Relaxed structures from a DFT study of the fcc Cu(111) / 6.8 Cl atoms per nm² / hcp Ru(0001) junction

They can include metastable forms and reference structures, such as a clean host or a free molecule. Learned potentials proposed many of the starting structures, and made any amorphous part.

One of the parted halves (ClRu60), relaxed in r2SCAN with the first 24 atoms held:
61
Lattice="9.2419 0 0 -4.621 8.0038 0 0 0 35" pbc="T T F"
Ru 4.398 0.143 25.46
Ru 9.019 0.143 25.46
Ru 2.087 1.477 25.46
Ru 6.708 1.477 25.46
Ru -0.223 2.811 25.46
Ru 4.398 2.811 25.46
Ru 2.087 4.145 25.46
Ru 6.708 4.145 25.46
Ru -0.223 5.479 25.46
Ru 4.398 5.479 25.46
Ru -2.534 6.813 25.46
Ru 2.087 6.813 25.46
Ru 1.317 0.143 27.606
Ru 5.938 0.143 27.606
Ru 3.628 1.477 27.606
Ru 8.248 1.477 27.606
Ru 1.317 2.811 27.606
Ru 5.938 2.811 27.606
Ru -0.993 4.145 27.606
Ru 3.628 4.145 27.606
Ru 1.317 5.479 27.606
Ru 5.938 5.479 27.606
Ru -0.993 6.813 27.606
Ru 3.628 6.813 27.606
Cl 5.171 4.144 17.125
Ru 5.933 0.129 19.084
Ru 1.313 0.157 19.084
Ru 3.61 1.447 19.088
Ru 8.265 1.474 19.084
Ru 1.309 2.8 19.084
Ru 5.945 2.801 19.065
Ru -0.96 4.145 19.09
Ru 3.618 4.145 19.065
Ru 1.31 5.489 19.084
Ru 5.944 5.488 19.065
Ru -0.976 6.816 19.084
Ru 3.61 6.843 19.088
Ru -2.53 6.818 21.15
Ru 4.397 0.141 21.152
Ru 9.018 0.145 21.152
Ru 2.086 1.476 21.152
Ru 6.712 1.472 21.15
Ru -0.221 2.812 21.151
Ru 4.396 2.806 21.153
Ru 2.081 4.145 21.15
Ru 6.714 4.145 21.153
Ru -0.221 5.479 21.152
Ru 4.396 5.484 21.152
Ru 2.086 6.814 21.152
Ru 1.322 0.142 23.32
Ru 5.943 0.145 23.32
Ru 3.633 1.479 23.312
Ru 8.251 1.478 23.32
Ru 1.323 2.812 23.321
Ru 5.943 2.81 23.308
Ru -0.991 4.145 23.311
Ru 3.63 4.145 23.308
Ru 1.322 5.478 23.321
Ru 5.943 5.48 23.308
Ru -0.991 6.813 23.32
Ru 3.633 6.812 23.311
